Relaxed surfaces of RbZnSb (P63/mmc)

Miller indices refer to the conventional cell with roughly a = 4.5 Å, c = 11.1 Å. A slab's termination, or an adsorbate's site, needn't be the most stable one. Unless it was free, the lattice is the bulk crystal's, which may come from another functional.

A (11-24) slab (12 Rb, 12 Sb and 12 Zn atoms), relaxed in r2SCAN+rVV10:
36
Lattice="7.85 0 0 0 14.3343 0 0 0 24.6775" pbc="T T F"
Rb 0.083 7.145 7.656
Rb 7.767 14.312 7.656
Sb 1.401 3.704 7.759
Sb 6.449 10.872 7.759
Zn 6.957 3.183 8.522
Zn 0.893 10.35 8.522
Zn 2.399 2.19 9.59
Rb 3.963 5.703 9.637
Zn 5.452 9.357 9.59
Rb 3.887 12.871 9.637
Sb 5.067 2.057 9.73
Sb 2.783 9.225 9.73
Sb 1.229 0.647 11.363
Sb 6.621 7.814 11.363
Zn 6.472 0.707 11.486
Zn 1.378 7.874 11.486
Rb 0.111 4.33 11.579
Rb 7.74 11.497 11.579
Rb 3.814 2.84 13.098
Rb 4.036 10.007 13.098
Zn 5.303 6.462 13.192
Zn 2.547 13.629 13.192
Sb 2.696 6.522 13.315
Sb 5.154 13.69 13.315
Sb 6.708 5.112 14.947
Sb 1.142 12.279 14.947
Rb 7.812 1.466 15.041
Rb 0.038 8.633 15.041
Zn 1.527 4.979 15.087
Zn 6.324 12.147 15.087
Zn 4.818 3.987 16.155
Zn 3.032 11.154 16.155
Sb 2.524 3.465 16.919
Sb 5.326 10.632 16.919
Rb 3.842 0.024 17.021
Rb 4.008 7.192 17.021

A (0001) slab (4 Rb, 4 Sb and 4 Zn atoms), relaxed in r2SCAN+rVV10:
12
Lattice="4.5322 0 0 0 7.85 0 0 0 27.0044" pbc="T T F"
Rb 0 0.174 8.294
Zn 0 5.207 10.618
Sb 2.266 6.541 10.591
Zn 2.266 1.347 10.821
Sb 0 2.635 10.881
Rb 2.266 4.014 13.522
Rb 0 7.761 13.483
Sb 2.266 1.29 16.124
Zn 0 2.578 16.183
Sb 0 5.234 16.414
Zn 2.266 6.568 16.387
Rb 2.266 3.751 18.711

A (11-23) slab (24 Rb, 24 Sb and 24 Zn atoms), relaxed in r2SCAN+rVV10:
72
Lattice="13.599 0 0 -4.5315 15.0319 0 0 0 27.4961" pbc="T T F"
Rb 13.537 0.135 7.872
Sb 7.354 7.78 8.088
Sb 9.889 0.326 8.25
Rb 4.396 5.376 8.579
Rb 2.283 12.902 8.647
Zn 7.739 5.528 9.008
Zn 5.649 13.043 9.082
Sb 1.594 3.097 9.183
Sb -0.583 10.677 9.187
Rb 11.11 3.573 9.549
Rb 9.051 10.646 9.535
Zn 0.515 5.193 9.957
Zn -1.719 12.707 10.002
Zn 6.053 8.4 10.201
Zn 8.396 0.966 10.266
Sb 7.488 3.464 10.431
Sb 5.331 10.982 10.47
Rb 4.496 1.315 10.81
Rb 2.285 8.852 10.75
Zn 0.673 1.819 11.24
Zn -1.494 9.341 11.203
Sb -3.223 14.235 11.307
Sb -0.821 6.755 11.376
Rb 9.087 6.918 11.841
Rb 6.773 14.438 11.961
Sb 5.238 6.975 12.245
Sb 2.955 14.502 12.221
Zn 6 4.484 12.316
Zn 3.775 12.014 12.294
Rb 2.317 4.723 12.864
Rb 0.084 12.247 12.9
Sb 12.795 2.585 13.236
Sb -3.024 10.086 13.202
Zn -1.509 5.091 13.287
Zn 9.779 12.559 13.262
Rb 9.051 2.774 13.745
Rb 6.818 10.209 13.751
Zn 6.09 0.424 14.234
Zn 3.779 7.892 14.21
Sb 5.295 2.897 14.294
Sb 3.074 10.398 14.26
Rb 2.186 0.736 14.597
Rb -0.047 8.259 14.632
Zn 12.094 0.969 15.202
Zn 9.869 8.499 15.18
Sb 10.631 6.008 15.251
Sb 8.383 13.513 15.275
Rb 4.565 13.577 15.535
Rb 6.782 6.065 15.655
Sb 3.091 6.228 16.12
Sb 0.962 13.78 16.189
Zn 3.765 3.642 16.293
Zn 1.598 11.164 16.256
Rb -0.014 4.131 16.746
Rb -2.226 11.667 16.686
Sb 10.538 2.001 17.026
Sb 8.381 9.519 17.065
Zn 7.473 12.017 17.23
Zn 9.817 4.583 17.295
Zn 3.989 0.275 17.495
Zn 1.755 7.79 17.539
Rb 4.759 9.41 17.947
Rb 6.818 2.337 17.961
Sb 2.853 2.306 18.31
Sb 0.677 9.886 18.313
Zn 5.689 14.972 18.414
Zn 8.13 7.455 18.488
Rb -0.013 0.081 18.849
Rb -2.126 7.607 18.917
Sb 5.98 12.656 19.246
Sb 8.516 5.203 19.408
Rb 2.332 12.848 19.624

A (11-20) slab (10 Rb, 10 Sb and 10 Zn atoms), relaxed in r2SCAN+rVV10:
30
Lattice="7.85 0 0 0 11.1044 0 0 0 24.9645" pbc="T T F"
Rb 0 0 7.705
Sb 5.395 2.776 7.729
Rb 0 5.552 7.705
Sb 2.455 8.328 7.729
Zn 3.074 2.776 8.574
Zn 4.776 8.328 8.574
Zn 6.354 2.776 10.114
Zn 1.496 8.328 10.114
Rb 3.925 0 10.258
Sb 1.184 2.776 10.253
Rb 3.925 5.552 10.258
Sb 6.666 8.328 10.253
Rb 0 0 12.482
Zn 2.611 2.776 12.482
Sb 5.222 2.776 12.482
Rb 0 5.552 12.482
Sb 2.628 8.328 12.482
Zn 5.239 8.328 12.482
Rb 3.925 0 14.706
Sb 1.184 2.776 14.711
Rb 3.925 5.552 14.706
Sb 6.666 8.328 14.711
Zn 6.354 2.776 14.85
Zn 1.496 8.328 14.85
Zn 3.074 2.776 16.391
Zn 4.776 8.328 16.391
Sb 5.395 2.776 17.236
Sb 2.455 8.328 17.236
Rb 0 0 17.259
Rb 0 5.552 17.259

A (11-22) slab (10 Rb, 10 Sb and 10 Zn atoms), relaxed in r2SCAN+rVV10:
30
Lattice="7.85 0 0 0 11.9937 0 0 0 26.3904" pbc="T T F"
Rb 0.113 5.1 7.834
Sb 2.53 7.629 8.727
Sb 1.339 1.79 8.796
Zn 4.819 7.353 9.587
Rb 0.028 10.196 9.631
Zn 6.899 1.518 9.675
Rb 3.912 4.085 9.964
Zn 2.354 0.895 11.009
Zn 1.566 6.79 10.969
Sb 6.721 6.722 11.093
Sb 5.026 0.844 11.182
Rb 3.819 9.517 12.084
Rb 0.06 3.443 12.325
Sb 1.201 0.001 13.195
Zn 6.46 0.001 13.195
Sb 2.698 5.998 13.195
Zn 5.288 5.998 13.195
Rb 0.06 8.553 14.065
Rb 3.819 2.48 14.306
Sb 5.026 11.152 15.209
Sb 6.721 5.275 15.298
Zn 1.566 5.206 15.422
Zn 2.354 11.101 15.382
Rb 3.912 7.912 16.427
Zn 6.899 10.478 16.715
Rb 0.028 1.8 16.759
Zn 4.819 4.643 16.803
Sb 1.339 10.206 17.594
Sb 2.53 4.367 17.664
Rb 0.113 6.897 18.556

A (11-21) slab (20 Rb, 20 Sb and 20 Zn atoms), relaxed in r2SCAN+rVV10:
60
Lattice="11.9937 0 0 -5.138 14.8356 0 0 0 27.0018" pbc="T T F"
Rb 5.229 1.658 7.847
Sb 8.535 0.294 8.308
Sb 5.981 7.742 8.264
Rb 10.197 3.57 8.828
Rb 7.703 10.969 8.798
Zn 6.579 5.526 9.148
Zn 4.027 12.897 9.169
Sb -0.102 6.778 9.371
Sb -2.464 14.259 9.394
Rb 3.225 5.509 9.919
Rb 0.771 12.542 9.958
Zn 1.756 1.569 10.235
Zn -0.906 8.932 10.238
Zn 7.748 1.058 10.639
Zn 5.213 8.505 10.587
Sb 6.783 3.57 10.74
Sb 4.422 11.054 10.828
Rb 5.991 14.557 11.329
Rb 8.509 7.117 11.368
Zn -0.107 5.768 11.737
Zn -2.592 13.166 11.75
Sb 0.789 3.224 11.855
Sb -1.811 10.611 11.883
Rb 1.817 8.864 12.363
Rb 4.352 1.439 12.473
Zn 5.937 4.801 12.912
Sb 5.104 7.26 12.918
Zn 3.453 12.219 12.961
Sb 2.561 14.666 12.951
Rb 9.399 3.281 13.443
Rb 6.881 10.665 13.558
Zn 0.834 1.727 14.041
Sb -0.817 6.686 14.084
Zn -1.65 9.145 14.09
Sb -3.412 14.115 14.051
Rb -0.065 12.506 14.529
Rb 2.47 5.082 14.639
Sb 6.098 3.335 15.119
Sb 3.498 10.722 15.147
Zn 6.879 0.78 15.252
Zn 4.394 8.178 15.264
Rb 7.771 6.829 15.633
Rb 5.151 14.224 15.672
Sb -0.135 2.892 16.173
Sb -2.496 10.376 16.262
Zn -0.926 5.441 16.415
Zn -3.461 12.888 16.363
Zn 5.193 5.013 16.764
Zn 2.531 12.377 16.767
Rb 3.516 1.404 17.044
Rb 1.062 8.437 17.083
Sb 4.389 7.168 17.631
Sb 1.613 14.523 17.608
Zn 0.26 1.049 17.833
Zn -2.292 8.419 17.854
Rb 8.577 2.977 18.203
Rb 6.083 10.376 18.173
Sb -1.694 6.204 18.738
Sb -4.249 13.652 18.693
Rb -0.943 12.288 19.155

A (11-22) slab (10 Rb, 10 Sb and 10 Zn atoms), relaxed in r2SCAN+rVV10:
30
Lattice="7.85 0 0 0 11.9937 0 0 0 26.3904" pbc="T T F"
Sb 6.398 6.807 7.73
Zn 0.843 6.582 8.606
Rb 0.048 3.31 8.681
Rb 3.872 9.356 8.714
Sb 1.437 0.061 9.806
Zn 5.42 5.962 9.935
Sb 2.747 5.972 10.146
Zn 6.953 11.744 10.582
Rb 3.944 2.571 11.009
Rb 7.813 8.524 11.173
Sb 6.571 5.04 12.125
Zn 1.327 5.096 12.148
Sb 5.083 11.127 12.15
Zn 2.411 11.205 12.061
Rb 0 1.715 13.195
Rb 3.925 7.712 13.195
Sb 2.767 4.297 14.241
Zn 6.523 10.328 14.243
Zn 5.439 4.219 14.33
Sb 1.279 10.384 14.266
Rb 0.037 6.901 15.217
Rb 3.906 0.859 15.381
Zn 0.897 3.68 15.809
Sb 5.103 9.452 16.244
Zn 2.43 9.462 16.456
Sb 6.413 3.37 16.585
Rb 7.802 0.12 17.709
Rb 3.978 6.068 17.676
Zn 7.007 8.842 17.785
Sb 1.452 8.618 18.661

A (11-20) slab (10 Rb, 10 Sb and 10 Zn atoms), relaxed in r2SCAN+rVV10 with the first 12 atoms held:
30
Lattice="7.85 0 0 0 11.1044 0 0 0 27.2306" pbc="T T F"
Rb 0 0 12.482
Zn 2.617 2.776 12.482
Sb 5.233 2.776 12.482
Rb 0 5.552 12.482
Sb 2.617 8.328 12.482
Zn 5.233 8.328 12.482
Rb 3.925 0 14.748
Sb 1.308 2.776 14.748
Zn 6.542 2.776 14.748
Rb 3.925 5.552 14.748
Zn 1.308 8.328 14.748
Sb 6.542 8.328 14.748
Sb 2.527 8.316 7.721
Rb 0.175 5.63 7.803
Zn 4.808 8.258 8.644
Rb 3.9 0.151 9.894
Sb 1.546 2.867 10.045
Zn 1.522 8.333 10.091
Rb 3.938 5.489 10.257
Sb 6.691 8.259 10.313
Zn 7.054 2.787 10.765
Zn 4.721 8.339 16.465
Sb 5.084 2.707 16.918
Rb 7.837 11.041 16.973
Zn 2.403 2.78 17.14
Sb 2.379 8.419 17.186
Rb 0.025 5.703 17.336
Zn 6.967 2.706 18.586
Rb 3.75 0.078 19.427
Sb 1.398 2.764 19.51

A (0001) slab (8 Rb, 8 Sb and 8 Zn atoms), relaxed in r2SCAN+rVV10 with the first 14 atoms held:
24
Lattice="4.5322 0 0 0 7.85 0 0 0 38.1089" pbc="T T F"
Rb 0 0 13.502
Rb 2.266 3.925 13.502
Sb 2.266 1.308 16.278
Zn 0 2.617 16.278
Sb 0 5.233 16.278
Zn 2.266 6.542 16.278
Rb 0 0 19.054
Rb 2.266 3.925 19.054
Zn 2.266 1.308 21.831
Sb 0 2.617 21.831
Zn 0 5.233 21.831
Sb 2.266 6.542 21.831
Rb 0 0 24.607
Rb 2.266 3.925 24.607
Rb 0 0.093 8.292
Zn 0 5.2 10.643
Sb 2.266 6.531 10.645
Zn 2.266 1.334 10.785
Sb 0 2.622 10.807
Sb 2.266 1.303 27.302
Zn 0 2.591 27.324
Sb 0 5.245 27.464
Zn 2.266 6.575 27.466
Rb 2.266 3.832 29.816

A (11-24) slab (18 Rb, 18 Sb and 18 Zn atoms), relaxed in r2SCAN+rVV10 with the first 18 atoms held:
54
Lattice="7.85 0 0 0 14.3343 0 0 0 29.944" pbc="T T F"
Rb 3.925 2.868 13.216
Sb 2.617 6.452 13.216
Zn 5.233 6.452 13.216
Rb 3.925 10.035 13.216
Zn 2.617 13.619 13.216
Sb 5.233 13.619 13.216
Rb 0 1.435 14.972
Zn 1.308 5.019 14.972
Sb 6.542 5.019 14.972
Rb 0 8.602 14.972
Sb 1.308 12.186 14.972
Zn 6.542 12.186 14.972
Rb 3.925 0.002 16.727
Sb 2.617 3.586 16.727
Zn 5.233 3.586 16.727
Rb 3.925 7.169 16.727
Zn 2.617 10.753 16.727
Sb 5.233 10.753 16.727
Sb 1.433 3.671 7.743
Rb 0.065 7.12 7.687
Sb 6.417 10.839 7.743
Rb 7.785 14.287 7.687
Zn 6.983 3.175 8.503
Zn 0.867 10.342 8.503
Zn 2.438 2.194 9.61
Rb 3.936 5.716 9.619
Zn 5.412 9.361 9.61
Rb 3.914 12.883 9.619
Sb 5.102 2.097 9.765
Sb 2.748 9.264 9.765
Sb 1.298 0.658 11.4
Zn 6.541 0.704 11.45
Sb 6.552 7.825 11.4
Zn 1.309 7.871 11.45
Rb 0.052 4.312 11.563
Rb 7.798 11.479 11.563
Rb 0.052 5.726 18.381
Rb 7.798 12.893 18.381
Zn 1.309 2.167 18.494
Sb 6.552 2.212 18.544
Zn 6.541 9.334 18.494
Sb 1.298 9.379 18.544
Sb 2.748 0.773 20.179
Sb 5.102 7.94 20.179
Zn 5.412 0.676 20.334
Rb 3.936 4.321 20.325
Zn 2.438 7.844 20.334
Rb 3.914 11.489 20.325
Zn 6.983 6.862 21.441
Zn 0.867 14.03 21.441
Sb 1.433 6.366 22.201
Sb 6.417 13.533 22.201
Rb 0.065 2.918 22.257
Rb 7.785 10.085 22.257
